Relaxed point defects in ZrNF (P21/m)

Each is one defect in a periodic cell, named by the atoms that it adds and removes. Nearby atoms may have rearranged, and its site needn't be the most stable one. Unless it was free, the lattice is the bulk crystal's, which may come from another functional.

One F vacancy (F23N24Zr24, charge -1), loosely relaxed in r2SCAN:
71
Lattice="5.6332 -7.0735 -5.5875 5.6332 7.0735 -5.5875 0.9489 0 10.595" pbc="T T T"
F 9.269 0.888 -8.141
Zr 8.649 -0.883 -6.674
Zr 8.648 2.652 -6.674
N 10.734 -0.87 -6.071
N 6.657 -0.874 -5.873
N 6.656 2.644 -5.872
N 6.663 -4.412 -5.829
N 8.688 -2.64 -5.508
N 8.684 0.885 -5.498
Zr 10.771 0.884 -4.888
Zr 6.694 -2.644 -4.695
Zr 6.692 0.884 -4.697
Zr 6.693 4.416 -4.695
F 10.153 -0.876 -3.415
F 6.005 -4.342 -3.248
F 6.044 -0.871 -3.224
F 6.05 2.646 -3.223
F 6 6.114 -3.248
F 7.727 -2.625 -2.77
F 7.72 0.885 -2.756
F 7.729 4.408 -2.769
F 3.62 -2.646 -2.561
F 3.619 4.415 -2.562
F 3.625 0.887 -2.544
Zr 11.173 -0.873 -1.451
Zr 7.078 -4.497 -1.346
Zr 7.078 -0.891 -1.276
Zr 7.08 2.66 -1.276
Zr 2.992 -0.879 -1.069
Zr 2.991 2.651 -1.07
N 9.168 -0.883 -0.667
N 9.168 2.653 -0.666
N 5.1 -4.434 -0.482
N 5.083 -0.88 -0.475
N 5.083 2.651 -0.473
N 11.195 0.886 -0.275
N 1.03 -0.893 -0.242
N 7.119 -2.647 -0.123
N 7.117 0.885 -0.109
N 7.118 4.416 -0.123
N 3.053 -2.663 0.08
N 3.037 0.887 0.122
Zr 9.181 -2.661 0.492
Zr 9.202 0.885 0.503
Zr 5.153 -2.661 0.686
Zr 5.12 0.885 0.697
Zr 5.154 4.433 0.687
Zr 1.084 0.884 1.021
F 8.559 -4.426 1.98
F 8.567 -0.876 1.978
F 8.564 2.648 1.979
F 4.518 -4.426 2.172
F 4.531 -0.922 2.162
F 4.531 2.692 2.162
F 6.181 -2.673 2.641
F 6.145 0.885 2.641
F 6.179 4.442 2.642
F 6.168 -6.187 2.656
Zr 5.539 -4.431 4.134
Zr 5.518 -0.886 4.112
Zr 5.518 2.656 4.114
Zr 1.445 -0.809 4.241
N 3.533 -0.878 4.915
N 3.531 2.648 4.915
N 5.554 -2.645 5.277
N 5.559 0.885 5.284
N 5.553 4.414 5.277
N 1.496 0.885 5.486
Zr 3.548 -2.642 6.08
Zr 3.573 0.884 6.086
F 2.927 -0.878 7.568

One N vacancy (F24N23Zr24, charge -3, atomic moments summing to 1.3 μB), loosely relaxed in r2SCAN:
71
Lattice="5.6332 -7.0735 -5.5875 5.6332 7.0735 -5.5875 0.9489 0 10.595" pbc="T T T"
F 9.262 -2.605 -8.179
F 9.276 0.888 -8.141
Zr 8.63 -0.913 -6.669
Zr 8.63 2.68 -6.67
N 10.726 -0.875 -6.064
N 6.602 -4.369 -5.918
N 6.654 -0.871 -5.871
N 6.654 2.638 -5.871
N 8.693 -2.63 -5.512
N 8.689 0.884 -5.476
Zr 10.755 0.883 -4.898
Zr 6.746 -2.706 -4.714
Zr 6.703 0.884 -4.699
Zr 6.746 4.472 -4.713
F 10.129 -0.872 -3.409
F 6.069 -4.335 -3.217
F 6.079 -0.879 -3.212
F 6.075 2.649 -3.213
F 6.066 6.098 -3.215
F 7.762 -2.622 -2.737
F 7.72 0.887 -2.73
F 7.763 4.388 -2.737
F 3.63 -2.7 -2.591
F 3.73 0.883 -2.599
Zr 11.168 -0.877 -1.46
Zr 7.075 -4.419 -1.29
Zr 7.071 -0.878 -1.253
Zr 7.07 2.644 -1.255
Zr 3.005 -0.704 -1.061
Zr 3.007 2.468 -1.06
N 9.159 -0.904 -0.632
N 9.158 2.672 -0.632
N 5.092 -4.43 -0.476
N 5.106 -0.858 -0.449
N 5.107 2.626 -0.448
N 0.969 -0.936 -0.328
N 11.184 0.884 -0.288
N 7.108 -2.669 -0.115
N 7.151 0.883 -0.075
N 7.108 4.438 -0.115
N 3.059 -2.677 0.077
Zr 9.208 -2.662 0.506
Zr 9.215 0.884 0.512
Zr 5.1 -2.634 0.68
Zr 5.155 0.882 0.717
Zr 5.101 4.399 0.68
Zr 1.13 0.885 0.801
F 8.537 -0.866 1.985
F 8.535 2.639 1.985
F 4.497 -4.434 2.179
F 4.514 -0.883 2.198
F 4.514 2.654 2.198
F 6.149 -6.189 2.638
F 6.138 -2.647 2.626
F 6.139 4.418 2.626
F 6.164 0.885 2.704
F 2.046 0.881 2.835
Zr 5.534 -4.428 4.128
Zr 5.526 -0.885 4.135
Zr 5.527 2.652 4.135
Zr 1.44 -0.888 4.297
N 3.52 -0.874 4.905
N 3.52 2.642 4.904
N 5.546 -2.623 5.287
N 5.553 0.884 5.314
N 5.545 4.39 5.286
N 1.477 0.884 5.463
Zr 3.573 -2.644 6.093
Zr 3.558 0.884 6.089
F 2.925 -0.825 7.521
F 2.928 2.595 7.519

One N vacancy (F24N23Zr24, charge -1), loosely relaxed in r2SCAN:
71
Lattice="5.6332 -7.0735 -5.5875 5.6332 7.0735 -5.5875 0.9489 0 10.595" pbc="T T T"
F 9.277 0.887 -8.135
Zr 8.636 -0.898 -6.669
Zr 8.636 2.662 -6.671
N 10.728 -0.885 -6.059
N 6.656 -4.405 -5.855
N 6.653 -0.871 -5.872
N 6.653 2.637 -5.871
N 8.683 -2.658 -5.526
N 8.695 0.883 -5.474
Zr 10.763 0.881 -4.891
Zr 6.736 -2.67 -4.688
Zr 6.7 0.883 -4.694
Zr 6.736 4.438 -4.686
F 10.143 -0.901 -3.418
F 6.055 -4.334 -3.216
F 6.066 -0.898 -3.214
F 6.066 2.671 -3.216
F 6.048 6.104 -3.217
F 7.764 -2.628 -2.739
F 7.697 0.887 -2.729
F 7.765 4.408 -2.742
F 3.618 -2.626 -2.579
F 3.622 4.387 -2.575
F 3.716 0.886 -2.53
Zr 11.161 -0.906 -1.465
Zr 7.075 -4.419 -1.295
Zr 7.069 -0.876 -1.268
Zr 7.069 2.635 -1.271
Zr 2.99 -0.785 -1.102
Zr 2.997 2.545 -1.096
N 9.17 -0.885 -0.662
N 9.17 2.651 -0.663
N 5.095 -4.421 -0.472
N 5.072 -0.827 -0.455
N 5.078 2.596 -0.458
N 1.022 -0.902 -0.267
N 11.205 0.884 -0.282
N 7.102 -2.647 -0.119
N 7.148 0.883 -0.052
N 7.102 4.414 -0.119
N 3.05 -2.65 0.059
Zr 9.202 -2.656 0.497
Zr 9.22 0.884 0.509
Zr 5.108 -2.642 0.682
Zr 5.207 0.881 0.74
Zr 5.11 4.403 0.683
Zr 1.045 0.883 0.804
F 8.576 -0.892 1.976
F 8.569 2.654 1.975
F 4.507 -4.396 2.169
F 4.501 -0.833 2.181
F 4.507 2.615 2.179
F 6.138 -6.185 2.647
F 6.139 -2.626 2.634
F 6.143 4.404 2.637
F 6.209 0.887 2.697
F 2.031 0.882 2.789
Zr 5.526 -4.399 4.121
Zr 5.524 -0.88 4.128
Zr 5.526 2.646 4.128
Zr 1.44 -0.892 4.293
N 3.522 -0.886 4.916
N 3.522 2.652 4.915
N 5.554 -2.645 5.281
N 5.548 0.883 5.306
N 5.554 4.411 5.283
N 1.484 0.884 5.452
Zr 3.566 -2.655 6.081
Zr 3.556 0.882 6.09
F 2.925 -0.816 7.541
F 2.925 2.59 7.54

One N vacancy (F24N23Zr24, charge -2, atomic moments summing to 0.6 μB), loosely relaxed in r2SCAN:
71
Lattice="5.6332 -7.0735 -5.5875 5.6332 7.0735 -5.5875 0.9489 0 10.595" pbc="T T T"
F 9.262 -2.617 -8.178
F 9.276 0.887 -8.135
Zr 8.632 -0.895 -6.671
Zr 8.632 2.661 -6.671
N 10.727 -0.878 -6.062
N 6.623 -4.367 -5.914
N 6.653 -0.871 -5.868
N 6.652 2.638 -5.868
N 8.689 -2.635 -5.519
N 8.693 0.884 -5.473
Zr 10.762 0.884 -4.895
Zr 6.738 -2.692 -4.702
Zr 6.699 0.884 -4.693
Zr 6.738 4.458 -4.698
F 10.14 -0.891 -3.414
F 6.079 -4.336 -3.223
F 6.061 -0.877 -3.211
F 6.059 2.649 -3.211
F 6.075 6.098 -3.219
F 7.76 -2.609 -2.738
F 7.71 0.887 -2.727
F 7.762 4.376 -2.737
F 3.632 -2.689 -2.591
F 3.708 0.882 -2.526
Zr 11.167 -0.885 -1.457
Zr 7.077 -4.418 -1.295
Zr 7.061 -0.866 -1.259
Zr 7.06 2.633 -1.259
Zr 2.991 -0.806 -1.092
Zr 2.991 2.566 -1.088
N 9.161 -0.891 -0.652
N 9.159 2.659 -0.651
N 5.094 -4.427 -0.476
N 5.075 -0.84 -0.453
N 5.076 2.605 -0.451
N 0.996 -0.934 -0.318
N 11.204 0.884 -0.288
N 7.102 -2.657 -0.116
N 7.142 0.883 -0.063
N 7.1 4.425 -0.117
N 3.055 -2.671 0.07
Zr 9.2 -2.65 0.498
Zr 9.223 0.883 0.507
Zr 5.11 -2.641 0.682
Zr 5.109 4.408 0.684
Zr 1.164 0.889 0.771
Zr 5.17 0.882 0.754
F 8.564 -4.465 1.936
F 8.549 -0.868 1.978
F 8.549 2.64 1.978
F 4.507 -4.416 2.172
F 4.505 -0.868 2.197
F 4.51 2.64 2.198
F 6.145 -6.19 2.64
F 6.14 -2.636 2.63
F 6.144 4.408 2.632
F 6.18 0.883 2.704
F 2.057 0.881 2.818
Zr 5.532 -4.421 4.128
Zr 5.522 -0.886 4.138
Zr 5.524 2.653 4.138
Zr 1.442 -0.888 4.293
N 3.519 -0.879 4.914
N 3.52 2.648 4.913
N 5.547 -2.634 5.284
N 5.548 0.884 5.318
N 5.549 4.403 5.285
N 1.483 0.885 5.459
Zr 3.565 -2.657 6.085
Zr 3.558 0.884 6.097
F 2.93 -0.842 7.525

One Zr vacancy (F24N24Zr23, charge -4), loosely relaxed in r2SCAN:
71
Lattice="5.6332 -7.0735 -5.5875 5.6332 7.0735 -5.5875 0.9489 0 10.595" pbc="T T T"
F 9.211 -2.655 -8.137
F 9.253 0.886 -8.13
Zr 8.641 -0.898 -6.651
Zr 8.64 2.664 -6.651
N 6.654 -4.237 -5.988
N 10.73 -0.854 -6.041
N 6.663 -0.865 -5.866
N 6.662 2.629 -5.866
N 8.722 -2.619 -5.471
N 8.692 0.883 -5.477
Zr 10.78 0.883 -4.85
Zr 6.703 -2.71 -4.705
Zr 6.706 0.882 -4.69
Zr 6.703 4.476 -4.708
F 10.212 -0.853 -3.378
F 6.041 -0.803 -3.198
F 6.04 2.567 -3.199
F 5.981 -4.007 -3.092
F 5.98 5.769 -3.091
F 7.863 -2.493 -2.773
F 7.803 0.883 -2.774
F 7.863 4.257 -2.776
F 3.579 -2.655 -2.551
F 3.664 0.883 -2.604
Zr 11.232 -0.826 -1.407
Zr 7.064 -4.479 -1.322
Zr 7.105 -0.913 -1.284
Zr 7.105 2.68 -1.286
Zr 2.956 -0.839 -1.048
Zr 2.957 2.605 -1.048
N 9.149 -0.927 -0.629
N 9.149 2.693 -0.629
N 5.097 -4.454 -0.453
N 5.122 -0.928 -0.469
N 5.123 2.695 -0.47
N 1.02 -1.07 -0.4
N 11.084 0.883 -0.337
N 7.121 0.884 -0.161
N 7.125 -2.7 -0.141
N 7.124 4.466 -0.141
N 3.146 0.883 0.003
N 3.09 -2.687 0.117
Zr 9.195 -2.672 0.487
Zr 9.203 0.883 0.491
Zr 5.105 0.884 0.647
Zr 5.141 -2.653 0.689
Zr 5.14 4.419 0.689
F 8.548 -0.88 1.993
F 8.546 2.649 1.992
F 4.58 -4.453 2.209
F 4.475 -0.845 2.168
F 4.477 2.611 2.167
F 6.152 -2.558 2.608
F 6.174 0.882 2.627
F 6.151 4.325 2.608
F 6.238 -6.19 2.664
F 1.854 0.882 2.943
Zr 5.53 -0.889 4.11
Zr 5.53 2.656 4.109
Zr 5.599 -4.481 4.181
Zr 1.431 -0.827 4.266
N 3.521 -0.855 4.878
N 3.521 2.621 4.878
N 5.54 -2.606 5.295
N 5.566 0.883 5.277
N 5.538 4.372 5.294
N 1.484 0.884 5.536
Zr 3.562 -2.636 6.074
Zr 3.582 0.883 6.075
F 2.95 -0.844 7.524
F 2.948 2.61 7.524

One Zr vacancy (F24N24Zr23, charge -3, atomic moments summing to 0.7 μB), relaxed in r2SCAN:
71
Lattice="5.6332 -7.0735 -5.5875 5.6332 7.0735 -5.5875 0.9489 0 10.595" pbc="T T T"
F 9.216 -2.648 -8.148
F 9.267 0.885 -8.122
Zr 8.644 -0.882 -6.652
Zr 8.644 2.647 -6.652
N 6.677 -4.287 -5.963
N 10.729 -0.858 -6.035
N 6.666 -0.873 -5.856
N 6.666 2.639 -5.856
N 8.722 -2.622 -5.481
N 8.689 0.883 -5.472
Zr 10.781 0.883 -4.846
Zr 6.712 -2.701 -4.695
Zr 6.698 0.882 -4.684
Zr 6.713 4.467 -4.696
F 10.216 -0.862 -3.382
F 6.019 -0.801 -3.196
F 6.019 2.566 -3.197
F 6.001 -4.004 -3.089
F 6.001 5.768 -3.088
F 7.866 -2.453 -2.793
F 7.785 0.882 -2.76
F 7.867 4.216 -2.795
F 3.584 -2.661 -2.56
F 3.636 0.883 -2.586
Zr 11.224 -0.818 -1.406
Zr 7.065 -4.48 -1.317
Zr 7.097 -0.902 -1.293
Zr 7.097 2.668 -1.293
Zr 2.941 -0.902 -1.093
Zr 2.94 2.669 -1.093
N 9.147 -0.912 -0.641
N 9.146 2.678 -0.641
N 5.098 -0.883 -0.462
N 5.097 2.648 -0.462
N 5.096 -4.449 -0.448
N 1.045 -1.019 -0.375
N 11.094 0.883 -0.328
N 7.111 -2.678 -0.154
N 7.111 4.444 -0.155
N 7.116 0.883 -0.13
N 3.089 0.883 -0.02
N 3.089 -2.685 0.106
Zr 9.194 -2.659 0.473
Zr 9.214 0.883 0.502
Zr 5.136 -2.651 0.689
Zr 5.166 0.883 0.699
Zr 5.136 4.417 0.688
F 8.566 -4.439 1.925
F 8.556 -0.871 1.991
F 8.555 2.639 1.99
F 4.585 -4.443 2.205
F 4.478 -0.827 2.173
F 4.481 2.592 2.172
F 6.157 -2.555 2.606
F 6.207 0.881 2.633
F 6.156 4.322 2.606
F 6.231 -6.191 2.672
F 1.87 0.884 2.948
Zr 5.534 -0.898 4.117
Zr 5.535 2.665 4.116
Zr 5.59 -4.49 4.181
Zr 1.432 -0.826 4.272
N 3.523 -0.865 4.881
N 3.523 2.631 4.881
N 5.547 -2.626 5.289
N 5.565 0.883 5.273
N 5.548 4.392 5.288
N 1.485 0.884 5.538
Zr 3.56 -2.649 6.061
Zr 3.583 0.883 6.071
F 2.934 -0.869 7.513

One interstitial N atom (F24N25Zr24, charge -3), loosely relaxed in r2SCAN:
73
Lattice="5.6332 -7.0735 -5.5875 5.6332 7.0735 -5.5875 0.9489 0 10.595" pbc="T T T"
F 9.467 0.38 -8.335
Zr 8.603 -0.871 -6.69
Zr 8.524 2.765 -6.684
N 10.675 -0.831 -5.991
N 6.599 -4.406 -5.889
N 6.605 -0.882 -5.884
N 6.567 2.699 -5.818
N 8.591 0.938 -5.611
N 8.613 -2.647 -5.493
Zr 10.697 0.956 -4.908
Zr 6.61 -2.644 -4.727
Zr 6.607 0.898 -4.747
Zr 6.631 4.431 -4.621
F 5.981 -4.426 -3.26
F 6.029 -0.844 -3.256
F 9.952 -0.202 -3.26
F 5.994 2.754 -3.167
F 6.033 6.101 -3.199
F 7.623 -2.655 -2.773
F 7.594 0.964 -2.783
F 3.967 -2.55 -2.669
F 3.763 1.205 -2.672
F 7.722 4.414 -2.704
F 3.633 4.406 -2.505
Zr 11.078 -1.06 -1.538
Zr 7.012 -4.399 -1.309
Zr 7.021 -0.892 -1.3
Zr 7.038 2.659 -1.23
Zr 2.912 -0.975 -1.123
Zr 2.972 2.645 -1.088
N 9.085 -0.947 -0.68
N 9.102 2.673 -0.574
N 5.005 -4.373 -0.518
N 5.017 -0.914 -0.508
N 11.136 0.905 -0.408
N 5.047 2.618 -0.392
N 0.935 -0.918 -0.281
N 7.04 -2.651 -0.119
N 7.075 0.85 -0.149
N 7.082 4.444 -0.089
N 2.957 0.838 -0.014
N 2.985 -2.629 0.136
Zr 9.21 0.807 0.459
Zr 9.115 -2.649 0.555
Zr 5.074 -2.642 0.702
Zr 5.071 0.825 0.687
Zr 5.072 4.434 0.726
Zr 0.961 0.875 0.82
F 8.489 -4.341 1.973
F 8.447 -1.023 1.986
F 8.623 2.025 2.111
F 4.305 -4.296 2.172
F 4.321 -0.992 2.158
F 4.321 1.959 2.346
F 6.26 -5.75 2.473
F 6.273 0.459 2.477
F 6.13 -2.651 2.605
F 8.321 4.317 2.654
N 5.494 4.42 2.697
F 1.931 0.856 2.794
Zr 5.442 -4.413 4.079
Zr 5.46 -0.864 4.067
Zr 5.447 2.837 4.061
Zr 1.392 -0.863 4.338
N 3.467 -0.866 4.937
N 3.453 2.718 4.904
N 5.499 -2.633 5.231
N 5.508 0.876 5.204
N 1.437 0.934 5.436
N 5.492 4.43 5.439
Zr 3.574 0.965 6.042
Zr 3.52 -2.598 6.144
F 3.008 -0.513 7.553

One interstitial Zr atom (F24N24Zr25, charge +4), loosely relaxed in r2SCAN:
73
Lattice="5.6332 -7.0735 -5.5875 5.6332 7.0735 -5.5875 0.9489 0 10.595" pbc="T T T"
F 9.24 0.899 -8.123
Zr 8.566 2.731 -6.756
Zr 8.63 -0.885 -6.681
N 6.638 -4.448 -5.895
N 6.689 -0.886 -5.869
N 6.639 2.674 -5.893
N 10.783 -0.886 -5.819
N 8.615 -2.699 -5.562
N 8.617 0.926 -5.56
Zr 10.493 1.166 -4.918
Zr 6.678 -2.662 -4.69
Zr 6.679 0.889 -4.688
Zr 6.673 4.406 -4.702
F 10.247 -0.901 -3.297
F 5.982 6.188 -3.257
F 6.106 -4.428 -3.239
F 6.081 -0.889 -3.244
F 6.107 2.655 -3.237
F 7.749 -2.664 -2.754
F 7.748 0.887 -2.752
F 7.695 4.449 -2.714
F 3.644 -2.645 -2.566
F 3.64 0.871 -2.566
F 3.605 4.398 -2.536
Zr 7.109 -4.403 -1.293
Zr 7.1 -0.885 -1.306
Zr 11.065 -0.887 -1.289
Zr 7.108 2.633 -1.291
Zr 2.93 2.568 -1.172
Zr 3.043 -0.886 -1.032
N 9.152 2.677 -0.694
N 5.074 -4.384 -0.554
N 9.114 -0.886 -0.57
N 5.072 2.612 -0.552
N 5.117 -0.886 -0.475
N 0.994 -0.887 -0.327
N 11.154 0.918 -0.258
N 7.11 -2.683 -0.143
N 7.11 0.912 -0.141
N 3.046 -2.653 0.095
N 3.045 0.88 0.094
N 7.126 4.557 0.051
Zr 9.165 -2.672 0.554
Zr 9.165 0.899 0.554
Zr 5.144 -2.609 0.69
Zr 5.143 0.836 0.691
Zr 4.853 4.133 0.672
Zr 1.04 0.894 0.884
Zr 6.672 6.179 1.336
F 8.533 -4.478 1.918
F 8.538 2.704 1.92
F 8.544 -0.886 2.009
F 4.525 -0.886 2.124
F 4.457 -4.401 2.169
F 4.452 2.631 2.172
F 6.177 -6.214 2.625
F 6.162 -2.672 2.617
F 6.16 0.902 2.619
F 6.192 4.428 2.628
F 2.063 0.854 2.873
Zr 5.532 -4.421 4.1
Zr 1.51 -0.884 4.116
Zr 5.569 -0.886 4.052
Zr 5.534 2.648 4.102
N 3.554 -0.888 4.834
N 3.518 2.623 4.894
N 5.602 -2.652 5.24
N 5.601 0.878 5.241
N 5.521 4.384 5.331
N 1.491 0.742 5.637
Zr 3.694 -2.693 6.038
Zr 3.69 0.92 6.037
F 3.036 -0.889 7.536

One interstitial Zr atom (F24N24Zr25, charge +3, atomic moments summing to 0.8 μB), loosely relaxed in r2SCAN:
73
Lattice="5.6332 -7.0735 -5.5875 5.6332 7.0735 -5.5875 0.9489 0 10.595" pbc="T T T"
F 9.242 0.905 -8.128
Zr 8.641 -0.886 -6.674
Zr 8.582 2.72 -6.743
N 6.64 -4.451 -5.891
N 6.684 -0.887 -5.862
N 10.771 -0.887 -5.88
N 6.641 2.677 -5.891
N 8.623 -2.695 -5.554
N 8.624 0.922 -5.553
Zr 10.539 1.099 -4.916
Zr 6.682 -2.66 -4.693
Zr 6.682 0.886 -4.694
Zr 6.677 4.409 -4.713
F 10.227 -0.892 -3.29
F 5.985 6.186 -3.269
F 6.1 -4.437 -3.238
F 6.071 -0.888 -3.24
F 6.101 2.666 -3.238
F 7.735 -2.663 -2.753
F 7.733 0.889 -2.752
F 7.699 4.45 -2.73
F 3.652 -2.673 -2.572
F 3.649 0.899 -2.571
F 3.607 4.392 -2.541
Zr 7.093 -4.425 -1.288
Zr 7.09 -0.885 -1.298
Zr 11.055 -0.886 -1.284
Zr 7.093 2.654 -1.288
Zr 2.947 2.579 -1.156
Zr 3.049 -0.887 -1.042
N 9.153 2.67 -0.694
N 9.107 -0.886 -0.564
N 5.078 -4.386 -0.539
N 5.114 -0.887 -0.472
N 5.077 2.612 -0.539
N 0.988 -0.887 -0.347
N 11.153 0.913 -0.249
N 7.109 -2.683 -0.14
N 7.109 0.911 -0.139
N 7.132 4.543 0.007
N 3.044 -2.646 0.09
N 3.044 0.872 0.09
Zr 9.156 -2.68 0.552
Zr 9.156 0.906 0.552
Zr 5.143 -2.628 0.69
Zr 5.142 0.854 0.689
Zr 4.903 4.2 0.672
Zr 1.043 0.89 0.875
Zr 6.665 6.185 1.387
F 8.528 -4.469 1.929
F 8.53 2.694 1.929
F 8.549 -0.887 2.015
F 4.526 -0.887 2.128
F 4.463 -4.403 2.159
F 4.461 2.632 2.16
F 6.164 -2.675 2.62
F 6.162 0.903 2.621
F 6.178 -6.187 2.653
F 6.184 4.406 2.651
F 2.064 0.852 2.858
Zr 5.527 -4.424 4.102
Zr 1.485 -0.886 4.131
Zr 5.561 -0.887 4.058
Zr 5.527 2.651 4.102
N 3.557 -0.887 4.835
N 3.52 2.63 4.894
N 5.598 -2.657 5.241
N 5.597 0.883 5.241
N 5.519 4.388 5.337
N 1.498 0.755 5.596
Zr 3.669 -2.686 6.032
Zr 3.667 0.913 6.032
F 3.086 -0.889 7.532

F in place of one Zr atom (F25N24Zr23, charge +1), loosely relaxed in r2SCAN:
72
Lattice="5.6332 -7.0735 -5.5875 5.6332 7.0735 -5.5875 0.9489 0 10.595" pbc="T T T"
F 9.249 0.862 -8.096
Zr 8.627 -0.838 -6.66
Zr 8.594 2.587 -6.666
N 6.729 -4.406 -6.026
N 10.698 -0.876 -6.04
N 6.651 -0.903 -5.782
N 6.648 2.656 -5.796
N 8.698 -2.648 -5.536
N 8.651 0.869 -5.472
Zr 10.75 0.836 -4.834
Zr 6.698 -2.66 -4.655
Zr 6.689 4.478 -4.666
Zr 6.656 0.896 -4.64
F 10.216 -0.895 -3.404
F 5.914 2.543 -3.153
F 5.974 -3.928 -3.066
F 5.97 -0.804 -3.127
F 5.997 5.786 -3.094
F 7.918 -2.382 -2.867
F 7.777 0.918 -2.773
F 7.85 4.165 -2.83
F 3.537 -2.683 -2.623
F 3.335 0.799 -2.512
F 3.684 4.379 -2.535
Zr 11.207 -0.829 -1.413
Zr 7.027 -4.494 -1.327
Zr 2.705 -1.101 -1.318
Zr 7.235 -0.89 -1.34
Zr 7.067 2.664 -1.331
Zr 3.099 2.823 -1.176
N 9.146 -0.907 -0.7
N 9.117 2.644 -0.701
N 5.063 -4.483 -0.431
N 1.011 -1.014 -0.378
N 4.702 -0.578 -0.408
N 5.056 2.601 -0.379
N 11.096 0.888 -0.316
N 6.953 -2.562 -0.19
N 7.064 4.404 -0.193
N 3.792 0.263 -0.113
N 7.131 0.842 -0.143
N 3.093 -2.681 0.046
Zr 9.169 -2.661 0.486
Zr 9.25 0.889 0.512
F 1.851 1.891 0.615
Zr 5.072 -2.841 0.749
Zr 5.14 4.468 0.717
Zr 5.438 1.014 0.945
F 8.547 -4.296 1.947
F 8.578 -0.941 1.982
F 8.54 2.598 1.955
F 4.465 -4.462 2.156
F 4.718 -0.776 2.165
F 4.491 2.505 2.261
F 6.122 4.295 2.641
F 6.166 -6.163 2.669
F 6.146 -2.758 2.656
F 6.423 0.964 2.801
F 1.851 0.899 2.968
Zr 5.465 -4.51 4.146
Zr 5.542 -0.909 4.161
Zr 1.405 -0.821 4.249
Zr 5.516 2.675 4.192
N 3.505 -0.886 4.854
N 3.457 2.668 4.915
N 5.562 -2.692 5.284
N 5.522 0.874 5.328
N 5.515 4.421 5.35
N 1.445 0.879 5.528
Zr 3.527 -2.667 6.005
Zr 3.508 0.875 6.06
F 2.707 -1.021 7.389

F in place of one Zr atom (F25N24Zr23, charge -1), loosely relaxed in r2SCAN:
72
Lattice="5.6332 -7.0735 -5.5875 5.6332 7.0735 -5.5875 0.9489 0 10.595" pbc="T T T"
F 9.213 -2.608 -8.18
F 9.247 0.887 -8.125
Zr 8.651 -0.878 -6.673
Zr 8.651 2.649 -6.675
N 6.648 -4.289 -5.97
N 10.728 -0.854 -6.043
N 6.665 -0.875 -5.863
N 6.665 2.645 -5.863
N 8.726 -2.64 -5.517
N 8.678 0.886 -5.487
Zr 10.762 0.884 -4.84
Zr 6.74 -2.67 -4.702
Zr 6.691 0.884 -4.68
Zr 6.742 4.438 -4.703
F 5.631 -6.198 -4.253
F 10.229 -0.91 -3.417
F 5.96 -0.741 -3.217
F 5.96 2.511 -3.219
F 6.085 -3.868 -3.041
F 6.085 5.63 -3.038
F 7.929 -2.232 -2.881
F 7.932 3.997 -2.883
F 7.795 0.884 -2.77
F 3.581 -2.698 -2.592
F 3.622 0.885 -2.605
Zr 11.219 -0.916 -1.462
Zr 7.073 -4.499 -1.296
Zr 7.098 -0.882 -1.342
Zr 7.098 2.651 -1.343
Zr 2.948 -0.882 -1.118
Zr 2.946 2.652 -1.118
N 9.188 -0.847 -0.645
N 9.187 2.616 -0.646
N 5.095 -4.45 -0.456
N 5.105 -0.877 -0.494
N 5.105 2.645 -0.495
N 1.015 -1.013 -0.382
N 7.133 -2.655 -0.194
N 11.183 0.887 -0.237
N 7.132 4.423 -0.195
N 7.115 0.884 -0.139
N 3.064 0.885 -0.042
N 3.095 -2.664 0.072
Zr 9.188 -2.65 0.46
Zr 9.121 0.886 0.567
Zr 5.147 -2.644 0.666
Zr 5.121 0.884 0.663
Zr 5.146 4.412 0.666
F 8.571 -4.411 1.909
F 8.51 -0.852 1.988
F 8.506 2.623 1.988
F 4.474 -0.846 2.145
F 4.475 2.616 2.143
F 4.6 -4.391 2.17
F 6.18 -2.553 2.592
F 6.181 0.884 2.612
F 6.176 4.326 2.593
F 6.132 -6.19 2.708
F 1.904 0.884 2.993
Zr 5.589 -4.386 4.126
Zr 5.527 -0.871 4.077
Zr 5.526 2.641 4.076
Zr 1.44 -0.805 4.292
N 3.53 -0.871 4.882
N 3.53 2.64 4.882
N 5.553 -2.625 5.243
N 5.561 0.885 5.238
N 5.554 4.394 5.241
N 1.488 0.885 5.582
Zr 3.555 -2.655 6.047
Zr 3.59 0.884 6.077
F 2.938 -0.896 7.498

F in place of one Zr atom (F25N24Zr23, charge -3), loosely relaxed in r2SCAN:
72
Lattice="5.6332 -7.0735 -5.5875 5.6332 7.0735 -5.5875 0.9489 0 10.595" pbc="T T T"
F 9.204 -2.609 -8.171
F 9.26 0.882 -8.096
Zr 8.63 -0.851 -6.65
Zr 8.63 2.616 -6.652
N 6.681 -4.243 -5.987
N 10.703 -0.842 -5.993
N 6.644 -0.852 -5.874
N 6.644 2.616 -5.873
N 8.717 -2.605 -5.521
N 8.67 0.883 -5.439
Zr 10.754 0.882 -4.785
Zr 6.701 -2.665 -4.725
Zr 6.661 0.881 -4.674
Zr 6.7 4.427 -4.725
F 10.276 -0.902 -3.354
F 5.909 -0.706 -3.197
F 5.908 2.464 -3.195
F 6.062 -3.813 -3.021
F 6.066 5.569 -3.016
F 7.905 -2.176 -2.913
F 7.908 3.928 -2.918
F 7.785 0.879 -2.763
F 3.571 -2.696 -2.584
F 3.562 0.884 -2.54
Zr 11.236 -0.806 -1.375
Zr 7.07 -0.892 -1.328
Zr 7.071 2.655 -1.328
Zr 7.009 -4.502 -1.244
Zr 2.923 -0.982 -1.147
Zr 2.924 2.747 -1.147
N 9.134 -0.896 -0.648
N 9.134 2.661 -0.647
N 5.075 -0.896 -0.492
N 5.076 2.662 -0.492
N 5.069 -4.468 -0.407
N 1.048 -1.065 -0.396
N 11.095 0.881 -0.269
N 7.093 -2.664 -0.181
N 7.095 4.428 -0.181
N 3.084 0.883 -0.099
N 7.086 0.882 -0.148
N 3.084 -2.703 0.067
Zr 9.173 -2.641 0.444
Zr 9.187 0.882 0.506
Zr 5.129 -2.634 0.685
Zr 5.154 0.883 0.651
Zr 5.129 4.398 0.687
F 2.482 0.892 1.213
F 8.561 -4.385 1.894
F 8.538 -0.846 1.985
F 8.54 2.611 1.985
F 4.428 -0.837 2.137
F 4.43 2.603 2.138
F 4.647 -4.407 2.232
F 6.185 -2.463 2.569
F 6.157 0.882 2.608
F 6.187 4.231 2.571
F 6.219 -6.193 2.734
F 1.258 0.881 3.057
Zr 5.508 -0.893 4.088
Zr 5.508 2.658 4.089
Zr 5.603 -4.505 4.212
Zr 1.377 -0.806 4.347
N 3.488 -0.852 4.852
N 3.487 2.617 4.852
N 5.528 -2.614 5.271
N 5.537 0.883 5.251
N 5.527 4.378 5.274
N 1.477 0.884 5.645
Zr 3.541 -2.667 6.033
Zr 3.579 0.883 6.075
F 2.928 -0.921 7.482
